Relaxed point defects in CdAlSbSe (R3m)

Each is one defect in a periodic cell, named by the atoms that it adds and removes. Nearby atoms may have rearranged, and its site needn't be the most stable one. Unless it was free, the lattice is the bulk crystal's, which may come from another functional.

Rh in place of one Cd atom (Al12Cd11RhSb12Se12, charge +3), loosely relaxed in r2SCAN:
48
Lattice="-8.6993 2.5113 -7.0821 -2.1748 -8.7895 -7.0821 -10.8742 1.2556 7.0821" pbc="T T T"
Al -10.826 -3.867 -10.839
Sb -13.049 -5.037 -9.893
Sb -8.692 -5.034 -9.825
Cd -10.909 -1.38 -7.151
Cd -13.046 -5.052 -7.094
Cd -4.36 -5.062 -7.065
Cd -6.557 -1.271 -7.068
Cd -8.779 -5.085 -7.029
Cd -17.303 -5.017 -7.047
Rh -8.802 2.449 -6.881
Se -10.831 1.248 -6.233
Se -6.547 -6.309 -6.106
Se -17.399 -2.528 -6.052
Se -13.079 -2.539 -6.101
Se -8.726 -2.543 -6.104
Se -15.169 -6.326 -5.987
Se -10.949 -6.332 -5.966
Al -10.808 1.273 -3.753
Al -6.579 1.319 -3.753
Al -6.505 -6.268 -3.694
Al -13.017 -2.497 -3.693
Al -8.666 -2.527 -3.693
Al -4.345 -2.524 -3.727
Al -15.186 1.252 -3.695
Al -15.238 -6.229 -3.564
Al -17.379 -2.519 -3.644
Al -10.799 -6.251 -3.543
Sb -2.202 -3.826 -2.862
Sb -4.4 -0.017 -2.863
Sb -6.518 -3.781 -2.796
Sb -13.01 0.01 -2.821
Sb -8.698 -0.022 -2.802
Sb -8.66 -7.576 -2.739
Sb -15.2 -3.735 -2.746
Sb -10.877 -3.736 -2.736
Sb -17.35 -0.023 -2.746
Cd -4.449 0.007 -0.069
Cd -6.538 -3.785 -0.02
Cd -10.802 -3.7 0.036
Cd -13.025 0.002 -0.023
Cd -8.71 0.003 -0.007
Se -12.968 -5.253 0.85
Se -17.571 2.671 0.853
Se -15.219 -1.266 0.955
Se -6.547 -1.283 0.979
Se -10.875 -1.2 1.095
Al -10.826 -1.318 3.516
Sb -10.898 1.226 4.684

Rh in place of one Cd atom (Al12Cd11RhSb12Se12, charge -1, atomic moments summing to 1.6 μB), loosely relaxed in r2SCAN:
48
Lattice="-8.6993 2.5113 -7.0821 -2.1748 -8.7895 -7.0821 -10.8742 1.2556 7.0821" pbc="T T T"
Rh -10.747 -6.203 -13.921
Al -10.9 -3.758 -10.796
Sb -13.054 -5.025 -9.882
Sb -8.732 -5.041 -9.902
Cd -17.416 -5.088 -7.064
Cd -13.046 -5.021 -7.095
Cd -8.752 -5.049 -7.108
Cd -10.857 -1.175 -7.086
Se -10.704 1.358 -6.171
Se -6.556 -6.277 -6.093
Se -17.436 -2.533 -6.1
Se -13.046 -2.495 -6.09
Se -8.716 -2.533 -6.094
Se -15.199 -6.285 -6.029
Se -10.914 -6.301 -6.019
Al -6.542 -6.286 -3.666
Al -17.42 -2.525 -3.671
Al -13.065 -2.515 -3.658
Al -8.716 -2.521 -3.667
Al -4.336 -2.503 -3.651
Al -15.235 1.246 -3.656
Al -6.529 1.23 -3.715
Al -10.853 1.269 -3.745
Al -15.16 -6.321 -3.578
Al -10.952 -6.324 -3.563
Sb -8.705 -7.54 -2.775
Sb -15.242 -3.769 -2.793
Sb -10.885 -3.769 -2.777
Sb -6.527 -3.767 -2.801
Sb -2.166 -3.771 -2.79
Sb -17.408 -0.017 -2.793
Sb -13.024 0.015 -2.821
Sb -8.704 -0.003 -2.801
Sb -4.352 0.009 -2.788
Cd -10.943 -3.757 0.016
Cd -6.547 -3.778 -0.013
Cd -15.247 -3.728 -0.008
Cd -17.378 -0.033 -0.009
Cd -13.004 0.024 -0.027
Cd -8.7 0.003 -0.014
Cd -4.278 -0.02 -0.002
Se -13.134 -5.044 0.943
Se -17.459 2.454 0.941
Se -6.512 -1.259 0.994
Se -15.19 -1.234 1.003
Se -10.867 -1.235 1.051
Al -10.877 -1.178 3.502
Sb -10.886 1.25 4.621

Rh in place of one Cd atom (Al12Cd11RhSb12Se12, charge -3), relaxed in r2SCAN:
48
Lattice="-8.6993 2.5113 -7.0821 -2.1748 -8.7895 -7.0821 -10.8742 1.2556 7.0821" pbc="T T T"
Rh -10.907 -6.289 -13.916
Al -10.863 -3.754 -10.824
Sb -13.028 -5.033 -9.893
Sb -8.704 -5.026 -9.878
Cd -13.025 -5.035 -7.108
Cd -8.665 -5.004 -7.09
Cd -15.25 -1.267 -7.073
Cd -10.901 -1.161 -7.059
Cd -17.443 -5.112 -7.02
Se -15.174 -6.281 -6.051
Se -10.85 -6.264 -6.058
Se -6.501 -6.291 -6.081
Se -17.421 -2.522 -6.07
Se -13.072 -2.531 -6.056
Se -8.699 -2.486 -6.083
Se -10.748 1.321 -6.111
Al -6.534 -6.302 -3.656
Al -8.722 -2.51 -3.658
Al -10.893 1.241 -3.722
Al -6.504 1.255 -3.738
Al -15.096 -6.375 -3.594
Al -10.998 -6.349 -3.593
Al -17.387 -2.504 -3.635
Al -13.076 -2.548 -3.619
Al -4.329 -2.501 -3.634
Al -15.27 1.251 -3.618
Sb -8.72 -7.525 -2.757
Sb -10.876 -3.79 -2.757
Sb -6.526 -3.769 -2.788
Sb -2.15 -3.764 -2.773
Sb -13.073 -0.014 -2.779
Sb -8.694 0.018 -2.808
Sb -4.331 0.016 -2.771
Sb -15.235 -3.819 -2.746
Sb -17.451 0.017 -2.745
Cd -4.269 -0.071 0.025
Cd -13.037 0.007 0.012
Cd -8.692 0.028 -0.024
Cd -15.09 -3.801 0.061
Cd -10.968 -3.751 0.06
Cd -17.363 0.135 0.063
Se -13.014 -5.208 0.952
Se -15.215 -1.25 1.021
Se -6.547 -1.262 1.027
Se -10.85 -1.205 1.034
Se -17.554 2.635 0.957
Al -10.895 -1.095 3.492
Sb -10.868 1.261 4.723

Rh in place of one Cd atom (Al12Cd11RhSb12Se12, charge -2, atomic moments summing to 0.8 μB), relaxed in r2SCAN:
48
Lattice="-8.6993 2.5113 -7.0821 -2.1748 -8.7895 -7.0821 -10.8742 1.2556 7.0821" pbc="T T T"
Rh -10.903 -6.28 -13.923
Al -10.88 -3.759 -10.86
Sb -13.04 -5.036 -9.922
Sb -8.721 -5.034 -9.919
Cd -17.41 -5.104 -7.054
Cd -13.034 -5.036 -7.131
Cd -8.702 -5.025 -7.126
Cd -10.898 -1.211 -7.092
Se -10.803 1.289 -6.166
Se -10.876 -6.274 -6.05
Se -6.522 -6.284 -6.112
Se -17.429 -2.526 -6.107
Se -13.078 -2.531 -6.086
Se -8.703 -2.508 -6.113
Se -15.164 -6.288 -6.033
Al -10.899 1.238 -3.758
Al -6.523 1.248 -3.778
Al -6.536 -6.293 -3.687
Al -17.408 -2.514 -3.678
Al -13.076 -2.535 -3.652
Al -8.719 -2.511 -3.688
Al -4.336 -2.504 -3.663
Al -15.259 1.248 -3.653
Al -15.135 -6.338 -3.578
Al -10.958 -6.323 -3.588
Sb -8.703 -7.534 -2.779
Sb -15.246 -3.785 -2.772
Sb -10.877 -3.766 -2.778
Sb -6.529 -3.767 -2.814
Sb -2.166 -3.779 -2.806
Sb -17.427 -0.006 -2.773
Sb -13.061 -0.005 -2.803
Sb -8.705 0.015 -2.831
Sb -4.358 0.013 -2.807
Cd -15.142 -3.773 0.026
Cd -6.555 -3.783 -0.023
Cd -10.94 -3.719 0.029
Cd -13.023 0.018 -0.007
Cd -8.695 0.026 -0.041
Cd -4.309 -0.044 -0.01
Cd -17.366 0.078 0.025
Se -13.028 -5.143 0.89
Se -17.512 2.593 0.889
Se -6.549 -1.268 0.995
Se -15.205 -1.242 0.995
Se -10.852 -1.188 1.051
Al -10.882 -1.141 3.506
Sb -10.864 1.267 4.667

Rh in place of one Cd atom (Al12Cd11RhSb12Se12, atomic moments summing to 2.4 μB), loosely relaxed in r2SCAN:
48
Lattice="-8.6993 2.5113 -7.0821 -2.1748 -8.7895 -7.0821 -10.8742 1.2556 7.0821" pbc="T T T"
Al -10.875 -3.796 -10.767
Sb -13.05 -5.025 -9.872
Sb -8.705 -5.024 -9.852
Cd -17.4 -5.03 -7.068
Cd -13.046 -5.019 -7.089
Cd -8.733 -5.042 -7.067
Cd -10.864 -1.25 -7.119
Rh -8.724 2.498 -6.951
Se -6.532 -6.281 -6.085
Se -17.403 -2.512 -6.066
Se -13.044 -2.499 -6.086
Se -8.705 -2.517 -6.086
Se -10.8 1.3 -6.14
Se -15.211 -6.283 -6.04
Se -10.911 -6.298 -6.019
Al -6.528 -6.281 -3.659
Al -13.048 -2.508 -3.657
Al -8.704 -2.516 -3.66
Al -4.351 -2.512 -3.674
Al -15.222 1.255 -3.657
Al -10.858 1.265 -3.691
Al -6.55 1.271 -3.684
Al -15.204 -6.286 -3.602
Al -10.898 -6.292 -3.576
Al -17.402 -2.513 -3.638
Sb -8.689 -7.539 -2.769
Sb -15.219 -3.756 -2.777
Sb -10.875 -3.757 -2.768
Sb -6.524 -3.767 -2.795
Sb -2.18 -3.784 -2.82
Sb -17.391 0.001 -2.779
Sb -13.03 0.011 -2.806
Sb -8.701 -0.001 -2.791
Sb -4.367 0.003 -2.819
Cd -15.205 -3.78 -0.002
Cd -10.884 -3.763 0.014
Cd -6.529 -3.768 -0.015
Cd -17.402 0.025 -0.003
Cd -13.024 0.017 -0.017
Cd -8.698 0.004 -0.008
Cd -4.342 0.006 -0.036
Se -13.045 -5.147 0.955
Se -6.515 -1.254 0.997
Se -15.217 -1.249 0.984
Se -10.873 -1.24 1.041
Se -17.507 2.579 0.956
Al -10.874 -1.231 3.479
Sb -10.883 1.252 4.503

Rh in place of one Cd atom (Al12Cd11RhSb12Se12, charge +2, atomic moments summing to 1 μB), relaxed in r2SCAN:
48
Lattice="-8.6993 2.5113 -7.0821 -2.1748 -8.7895 -7.0821 -10.8742 1.2556 7.0821" pbc="T T T"
Al -10.858 -3.819 -10.822
Sb -13.049 -5.013 -9.871
Sb -8.711 -5.028 -9.855
Cd -8.783 -5.072 -7.057
Cd -13.041 -5.016 -7.076
Cd -4.391 -5.014 -7.067
Cd -10.879 -1.306 -7.129
Cd -6.541 -1.29 -7.069
Cd -17.333 -5.035 -7.034
Rh -8.75 2.484 -6.899
Se -10.799 1.299 -6.192
Se -6.562 -6.285 -6.091
Se -17.422 -2.521 -6.067
Se -13.059 -2.498 -6.087
Se -8.724 -2.541 -6.091
Se -15.167 -6.298 -5.972
Se -10.947 -6.32 -5.96
Al -6.511 -6.259 -3.675
Al -17.396 -2.509 -3.653
Al -13.023 -2.482 -3.673
Al -8.675 -2.513 -3.676
Al -4.337 -2.503 -3.7
Al -15.187 1.264 -3.672
Al -10.807 1.292 -3.715
Al -6.562 1.298 -3.743
Al -15.227 -6.22 -3.537
Al -10.812 -6.242 -3.528
Sb -6.518 -3.764 -2.786
Sb -2.192 -3.799 -2.833
Sb -17.343 -0.018 -2.752
Sb -13.002 0.029 -2.806
Sb -8.69 -0.009 -2.788
Sb -4.389 0.002 -2.832
Sb -8.659 -7.553 -2.729
Sb -15.212 -3.707 -2.749
Sb -10.875 -3.722 -2.726
Cd -6.545 -3.776 -0.008
Cd -13.006 0.029 -0.004
Cd -8.692 0.005 0.007
Cd -4.395 0.021 -0.046
Cd -10.859 -3.702 0.051
Se -13.062 -5.182 0.862
Se -17.545 2.583 0.86
Se -6.519 -1.268 0.995
Se -15.204 -1.241 0.974
Se -10.866 -1.193 1.109
Al -10.827 -1.285 3.545
Sb -10.878 1.258 4.636

Rh in place of one Cd atom (Al12Cd11RhSb12Se12, charge +1, atomic moments summing to 1.7 μB), loosely relaxed in HSE06:
48
Lattice="-8.6993 2.5113 -7.0821 -2.1748 -8.7895 -7.0821 -10.8742 1.2556 7.0821" pbc="T T T"
Al -10.868 -3.822 -10.791
Sb -13.044 -5.025 -9.878
Sb -8.709 -5.027 -9.835
Cd -13.038 -5.034 -7.089
Cd -4.359 -5.028 -7.077
Cd -10.873 -1.309 -7.138
Cd -6.536 -1.26 -7.08
Cd -8.765 -5.06 -7.04
Cd -17.348 -5.03 -7.039
Rh -8.734 2.491 -6.932
Se -10.8 1.301 -6.249
Se -6.546 -6.282 -6.089
Se -17.407 -2.516 -6.062
Se -13.054 -2.513 -6.103
Se -8.714 -2.527 -6.09
Se -15.18 -6.307 -6.005
Se -10.942 -6.317 -5.951
Al -6.522 -6.272 -3.662
Al -13.041 -2.503 -3.676
Al -8.694 -2.511 -3.662
Al -4.351 -2.511 -3.698
Al -15.214 1.258 -3.676
Al -10.827 1.286 -3.748
Al -6.572 1.29 -3.712
Al -15.244 -6.258 -3.56
Al -17.404 -2.513 -3.635
Al -10.832 -6.255 -3.494
Sb -6.516 -3.762 -2.793
Sb -2.194 -3.808 -2.831
Sb -15.213 -3.733 -2.761
Sb -17.367 -0.005 -2.762
Sb -13.009 0.025 -2.839
Sb -8.702 0.007 -2.799
Sb -4.396 0.007 -2.832
Sb -8.657 -7.557 -2.731
Sb -10.872 -3.72 -2.732
Cd -4.398 0.029 -0.056
Cd -6.534 -3.77 -0.017
Cd -10.857 -3.722 0.043
Cd -13.018 0.019 -0.04
Cd -8.707 0.018 -0.009
Se -13.046 -5.16 0.898
Se -17.517 2.584 0.894
Se -6.531 -1.256 0.978
Se -15.21 -1.246 0.962
Se -10.878 -1.204 1.074
Al -10.869 -1.282 3.519
Sb -10.888 1.246 4.56

Rh in place of one Cd atom (Al12Cd11RhSb12Se12, atomic moments summing to 2.4 μB), relaxed in HSE06:
48
Lattice="-8.6993 2.5113 -7.0821 -2.1748 -8.7895 -7.0821 -10.8742 1.2556 7.0821" pbc="T T T"
Rh -10.888 -6.285 -14.055
Al -10.877 -3.796 -10.764
Sb -13.05 -5.025 -9.872
Sb -8.705 -5.025 -9.857
Cd -17.404 -5.028 -7.068
Cd -13.046 -5.021 -7.086
Cd -8.726 -5.036 -7.069
Cd -10.861 -1.244 -7.113
Se -6.53 -6.28 -6.082
Se -17.402 -2.512 -6.069
Se -13.042 -2.501 -6.085
Se -8.704 -2.514 -6.082
Se -10.796 1.302 -6.139
Se -15.217 -6.283 -6.044
Se -10.903 -6.293 -6.027
Al -6.531 -6.282 -3.652
Al -13.049 -2.511 -3.652
Al -8.706 -2.515 -3.652
Al -4.353 -2.513 -3.667
Al -15.223 1.255 -3.652
Al -10.859 1.265 -3.69
Al -6.551 1.269 -3.682
Al -15.207 -6.29 -3.603
Al -10.9 -6.294 -3.58
Al -17.404 -2.514 -3.637
Sb -8.695 -7.538 -2.77
Sb -15.221 -3.762 -2.781
Sb -10.876 -3.761 -2.769
Sb -6.524 -3.767 -2.794
Sb -2.18 -3.784 -2.816
Sb -17.393 0.001 -2.782
Sb -13.031 0.01 -2.807
Sb -8.702 0 -2.791
Sb -4.367 0.005 -2.816
Cd -15.206 -3.78 -0.003
Cd -10.883 -3.767 0.014
Cd -6.525 -3.765 -0.012
Cd -17.403 0.024 -0.003
Cd -13.028 0.014 -0.017
Cd -8.7 0.005 -0.004
Cd -4.335 0.007 -0.031
Se -13.047 -5.136 0.956
Se -15.22 -1.252 0.986
Se -6.514 -1.252 0.998
Se -10.877 -1.246 1.037
Se -17.498 2.572 0.957
Al -10.877 -1.234 3.479
Sb -10.881 1.252 4.484

Rh in place of one Cd atom (Al12Cd11RhSb12Se12, charge -1, atomic moments summing to 1.7 μB), relaxed in HSE06:
48
Lattice="-8.6993 2.5113 -7.0821 -2.1748 -8.7895 -7.0821 -10.8742 1.2556 7.0821" pbc="T T T"
Rh -10.729 -6.192 -13.935
Al -10.903 -3.749 -10.791
Sb -13.055 -5.022 -9.884
Sb -8.735 -5.043 -9.911
Cd -17.424 -5.087 -7.068
Cd -13.049 -5.019 -7.095
Cd -8.746 -5.047 -7.115
Cd -10.852 -1.166 -7.077
Se -6.557 -6.278 -6.091
Se -17.435 -2.532 -6.106
Se -13.043 -2.494 -6.089
Se -8.717 -2.536 -6.092
Se -10.718 1.349 -6.146
Se -15.204 -6.283 -6.037
Se -10.908 -6.296 -6.036
Al -6.546 -6.287 -3.66
Al -17.423 -2.526 -3.674
Al -13.064 -2.516 -3.653
Al -8.719 -2.524 -3.66
Al -15.236 1.246 -3.652
Al -6.524 1.223 -3.71
Al -10.858 1.266 -3.729
Al -15.154 -6.328 -3.583
Al -10.956 -6.325 -3.579
Al -4.341 -2.506 -3.646
Sb -8.715 -7.54 -2.778
Sb -15.243 -3.773 -2.8
Sb -10.888 -3.776 -2.779
Sb -6.528 -3.768 -2.799
Sb -2.166 -3.764 -2.78
Sb -17.412 -0.015 -2.8
Sb -13.029 0.012 -2.813
Sb -8.702 -0.004 -2.803
Sb -4.344 0.006 -2.78
Cd -10.944 -3.759 0.014
Cd -6.543 -3.775 -0.012
Cd -15.253 -3.734 -0.018
Cd -17.386 -0.037 -0.018
Cd -13.01 0.021 -0.02
Cd -8.698 0.001 -0.014
Cd -4.265 -0.022 0.005
Se -13.133 -5.011 0.953
Se -6.509 -1.257 0.994
Se -15.201 -1.241 1.003
Se -10.867 -1.238 1.045
Se -17.432 2.437 0.952
Al -10.881 -1.171 3.499
Sb -10.873 1.255 4.605

Rh in place of one Cd atom (Al12Cd11RhSb12Se12, charge +3, atomic moments summing to 1.6 μB), relaxed in HSE06:
48
Lattice="-8.6993 2.5113 -7.0821 -2.1748 -8.7895 -7.0821 -10.8742 1.2556 7.0821" pbc="T T T"
Al -10.852 -3.818 -10.854
Sb -13.07 -5.04 -9.851
Sb -8.734 -5.035 -9.851
Cd -4.406 -5.022 -7.077
Cd -15.239 -1.267 -7.077
Cd -10.876 -1.298 -7.114
Cd -6.547 -1.303 -7.062
Cd -8.791 -5.062 -7.048
Cd -17.328 -5.035 -7.021
Cd -13.052 -5.022 -7.049
Rh -8.707 2.492 -6.916
Se -10.784 1.314 -6.242
Se -6.573 -6.293 -6.107
Se -17.423 -2.522 -6.083
Se -13.057 -2.504 -6.095
Se -8.728 -2.538 -6.095
Se -15.178 -6.315 -5.972
Se -10.946 -6.318 -5.967
Al -10.801 1.293 -3.764
Al -6.562 1.298 -3.754
Al -6.484 -6.245 -3.705
Al -17.382 -2.503 -3.679
Al -13.009 -2.481 -3.685
Al -8.663 -2.498 -3.684
Al -4.33 -2.506 -3.717
Al -15.161 1.28 -3.703
Al -15.238 -6.224 -3.545
Al -10.801 -6.227 -3.542
Sb -6.528 -3.772 -2.774
Sb -2.218 -3.831 -2.819
Sb -15.223 -3.715 -2.755
Sb -13.01 0.027 -2.798
Sb -8.714 0 -2.781
Sb -4.413 -0.011 -2.834
Sb -8.662 -7.561 -2.719
Sb -10.873 -3.715 -2.725
Sb -17.362 -0.021 -2.746
Cd -4.403 0.017 -0.053
Cd -10.862 -3.713 0.05
Cd -13.032 0.017 -0.001
Cd -8.721 0.007 0.015
Se -13.074 -5.163 0.851
Se -17.518 2.562 0.856
Se -15.221 -1.259 0.966
Se -6.539 -1.264 0.976
Se -10.892 -1.207 1.102
Al -10.83 -1.282 3.525
Sb -10.877 1.249 4.595

Rh in place of one Cd atom (Al12Cd11RhSb12Se12, charge -3), relaxed in HSE06:
48
Lattice="-8.6993 2.5113 -7.0821 -2.1748 -8.7895 -7.0821 -10.8742 1.2556 7.0821" pbc="T T T"
Rh -10.909 -6.291 -13.946
Al -10.864 -3.755 -10.828
Sb -13.026 -5.032 -9.895
Sb -8.704 -5.027 -9.883
Cd -13.031 -5.035 -7.103
Cd -8.666 -5.005 -7.092
Cd -15.248 -1.267 -7.071
Cd -10.887 -1.15 -7.059
Cd -17.461 -5.109 -7.022
Se -15.189 -6.278 -6.051
Se -10.853 -6.266 -6.06
Se -6.504 -6.288 -6.075
Se -17.418 -2.521 -6.064
Se -13.066 -2.527 -6.059
Se -8.698 -2.49 -6.077
Se -10.745 1.322 -6.112
Al -10.889 1.244 -3.727
Al -6.505 1.254 -3.742
Al -15.095 -6.374 -3.588
Al -11 -6.35 -3.589
Al -6.534 -6.302 -3.647
Al -17.388 -2.504 -3.625
Al -13.075 -2.546 -3.618
Al -8.722 -2.51 -3.649
Al -4.324 -2.5 -3.632
Al -15.265 1.25 -3.618
Sb -8.725 -7.525 -2.759
Sb -10.878 -3.792 -2.76
Sb -6.523 -3.768 -2.788
Sb -2.147 -3.765 -2.774
Sb -13.067 -0.011 -2.781
Sb -8.693 0.021 -2.811
Sb -4.33 0.019 -2.772
Sb -15.231 -3.821 -2.747
Sb -17.447 0.023 -2.747
Cd -4.254 -0.064 0.026
Cd -13.039 0.008 0.017
Cd -8.698 0.022 -0.02
Cd -15.081 -3.813 0.065
Cd -10.974 -3.767 0.058
Cd -17.367 0.149 0.067
Se -13.012 -5.223 0.949
Se -15.218 -1.252 1.02
Se -6.542 -1.261 1.023
Se -10.857 -1.22 1.034
Se -17.566 2.644 0.955
Al -10.894 -1.094 3.499
Sb -10.865 1.265 4.72

Rh in place of one Cd atom (Al12Cd11RhSb12Se12, charge -2, atomic moments summing to 0.8 μB), relaxed in HSE06:
48
Lattice="-8.6993 2.5113 -7.0821 -2.1748 -8.7895 -7.0821 -10.8742 1.2556 7.0821" pbc="T T T"
Rh -10.908 -6.283 -13.925
Al -10.878 -3.753 -10.858
Sb -13.035 -5.034 -9.925
Sb -8.721 -5.035 -9.92
Cd -17.422 -5.095 -7.057
Cd -13.035 -5.039 -7.13
Cd -8.698 -5.022 -7.126
Cd -10.889 -1.203 -7.093
Se -10.819 1.282 -6.155
Se -10.873 -6.274 -6.056
Se -6.524 -6.283 -6.106
Se -17.421 -2.522 -6.099
Se -13.071 -2.531 -6.089
Se -8.702 -2.508 -6.107
Se -15.18 -6.285 -6.043
Al -10.901 1.24 -3.756
Al -6.518 1.246 -3.776
Al -6.537 -6.295 -3.677
Al -17.405 -2.513 -3.665
Al -8.719 -2.511 -3.677
Al -4.335 -2.503 -3.66
Al -15.257 1.249 -3.65
Al -15.124 -6.346 -3.583
Al -10.968 -6.33 -3.588
Al -13.073 -2.536 -3.649
Sb -8.71 -7.532 -2.782
Sb -15.24 -3.793 -2.779
Sb -10.878 -3.773 -2.782
Sb -6.527 -3.768 -2.814
Sb -2.161 -3.773 -2.805
Sb -17.429 0.001 -2.779
Sb -13.061 -0.005 -2.803
Sb -8.703 0.018 -2.839
Sb -4.351 0.015 -2.806
Cd -15.14 -3.784 0.02
Cd -6.548 -3.779 -0.021
Cd -10.941 -3.737 0.025
Cd -13.029 0.015 -0.007
Cd -8.702 0.026 -0.045
Cd -4.301 -0.039 -0.011
Cd -17.373 0.086 0.02
Se -13.031 -5.133 0.899
Se -17.503 2.586 0.898
Se -6.549 -1.262 0.992
Se -15.214 -1.248 0.992
Se -10.858 -1.205 1.04
Al -10.883 -1.13 3.5
Sb -10.859 1.268 4.664

Rh in place of one Cd atom (Al12Cd11RhSb12Se12, charge +2, atomic moments summing to 1.1 μB), relaxed in HSE06:
48
Lattice="-8.6993 2.5113 -7.0821 -2.1748 -8.7895 -7.0821 -10.8742 1.2556 7.0821" pbc="T T T"
Al -10.86 -3.823 -10.819
Sb -13.05 -5.022 -9.868
Sb -8.715 -5.031 -9.855
Cd -8.776 -5.066 -7.053
Cd -13.042 -5.02 -7.07
Cd -4.39 -5.016 -7.069
Cd -10.875 -1.303 -7.127
Cd -6.542 -1.289 -7.071
Cd -17.335 -5.029 -7.035
Rh -8.733 2.493 -6.91
Se -10.792 1.304 -6.21
Se -6.558 -6.284 -6.089
Se -17.414 -2.518 -6.068
Se -13.055 -2.502 -6.087
Se -8.722 -2.536 -6.089
Se -15.175 -6.302 -5.974
Se -10.941 -6.316 -5.958
Al -6.507 -6.26 -3.67
Al -17.395 -2.508 -3.652
Al -13.02 -2.484 -3.67
Al -8.673 -2.506 -3.671
Al -4.34 -2.505 -3.696
Al -15.186 1.267 -3.669
Al -10.811 1.292 -3.726
Al -6.566 1.297 -3.739
Al -15.237 -6.225 -3.538
Al -10.81 -6.242 -3.521
Sb -6.519 -3.764 -2.784
Sb -2.199 -3.808 -2.83
Sb -15.215 -3.712 -2.753
Sb -17.348 -0.017 -2.754
Sb -13.004 0.027 -2.805
Sb -8.7 -0.002 -2.786
Sb -4.399 0.002 -2.83
Sb -8.657 -7.554 -2.729
Sb -10.872 -3.719 -2.727
Cd -6.536 -3.77 -0.004
Cd -10.853 -3.707 0.049
Cd -13.014 0.023 -0.004
Cd -8.696 0.007 0.013
Cd -4.392 0.024 -0.044
Se -13.059 -5.167 0.866
Se -17.53 2.577 0.864
Se -6.521 -1.262 0.995
Se -15.212 -1.246 0.976
Se -10.872 -1.199 1.107
Al -10.836 -1.293 3.544
Sb -10.877 1.257 4.608

Fe in place of one Cd atom (Al12Cd11FeSb12Se12, atomic moments summing to 3.6 μB), relaxed in r2SCAN:
48
Lattice="-8.6993 2.5113 -7.0821 -2.1748 -8.7895 -7.0821 -10.8742 1.2556 7.0821" pbc="T T T"
Fe -10.898 -6.289 -14.011
Al -10.876 -3.796 -10.756
Sb -13.054 -5.024 -9.865
Sb -8.704 -5.023 -9.843
Cd -17.405 -5.026 -7.071
Cd -13.049 -5.023 -7.083
Cd -8.73 -5.04 -7.059
Cd -10.855 -1.246 -7.124
Se -6.526 -6.278 -6.081
Se -17.4 -2.511 -6.065
Se -13.035 -2.497 -6.088
Se -8.7 -2.512 -6.082
Se -10.782 1.31 -6.148
Se -15.22 -6.284 -6.05
Se -10.91 -6.298 -6.019
Al -6.535 -6.282 -3.654
Al -13.049 -2.509 -3.659
Al -8.708 -2.519 -3.655
Al -4.353 -2.513 -3.674
Al -15.223 1.256 -3.658
Al -10.851 1.268 -3.692
Al -6.549 1.27 -3.674
Al -15.192 -6.301 -3.613
Al -10.92 -6.305 -3.577
Al -17.402 -2.513 -3.635
Sb -8.7 -7.538 -2.772
Sb -15.218 -3.767 -2.785
Sb -10.88 -3.766 -2.772
Sb -6.525 -3.767 -2.791
Sb -2.177 -3.784 -2.825
Sb -17.398 0.005 -2.785
Sb -13.026 0.013 -2.817
Sb -8.701 -0.004 -2.784
Sb -4.364 0.005 -2.823
Cd -15.197 -3.785 -0.007
Cd -10.882 -3.771 0.01
Cd -6.523 -3.765 -0.011
Cd -17.404 0.038 -0.008
Cd -13.025 0.016 -0.029
Cd -8.703 0.002 -0.002
Cd -4.335 0.012 -0.042
Se -13.031 -5.171 0.965
Se -15.221 -1.251 0.98
Se -10.88 -1.249 1.031
Se -6.508 -1.248 0.994
Se -17.52 2.606 0.966
Al -10.878 -1.216 3.468
Sb -10.894 1.245 4.511

Fe in place of one Cd atom (Al12Cd11FeSb12Se12, charge +2, atomic moments summing to 3.8 μB), relaxed in r2SCAN:
48
Lattice="-8.6993 2.5113 -7.0821 -2.1748 -8.7895 -7.0821 -10.8742 1.2556 7.0821" pbc="T T T"
Fe -10.893 -6.288 -14.028
Al -10.859 -3.808 -10.761
Sb -13.063 -5.019 -9.851
Sb -8.701 -5.022 -9.833
Cd -17.394 -5.016 -7.061
Cd -13.066 -5.019 -7.069
Cd -4.37 -5.037 -7.083
Cd -10.866 -1.278 -7.124
Cd -6.548 -1.263 -7.083
Cd -8.754 -5.055 -7.044
Se -10.751 1.326 -6.17
Se -6.548 -6.289 -6.085
Se -17.416 -2.518 -6.062
Se -13.047 -2.496 -6.095
Se -8.719 -2.527 -6.085
Se -15.227 -6.295 -6.035
Se -10.938 -6.314 -6.019
Al -6.513 -6.263 -3.67
Al -13.021 -2.485 -3.68
Al -8.679 -2.511 -3.67
Al -4.34 -2.508 -3.699
Al -15.188 1.267 -3.678
Al -10.812 1.29 -3.701
Al -6.551 1.289 -3.678
Al -15.203 -6.256 -3.613
Al -10.849 -6.263 -3.601
Al -17.384 -2.501 -3.646
Sb -8.692 -7.545 -2.753
Sb -10.882 -3.752 -2.753
Sb -6.526 -3.768 -2.774
Sb -2.186 -3.791 -2.826
Sb -15.21 -3.743 -2.767
Sb -17.374 0.004 -2.768
Sb -13.012 0.022 -2.813
Sb -8.702 -0.015 -2.77
Sb -4.376 -0.001 -2.826
Cd -10.87 -3.763 0.02
Cd -6.537 -3.771 0.004
Cd -13.033 0.012 -0.023
Cd -8.709 -0.014 0.012
Cd -4.365 0.017 -0.042
Se -13.057 -5.217 0.94
Se -17.571 2.603 0.941
Se -15.227 -1.257 0.971
Se -6.513 -1.257 0.988
Se -10.893 -1.247 1.047
Al -10.845 -1.245 3.469
Sb -10.887 1.253 4.519
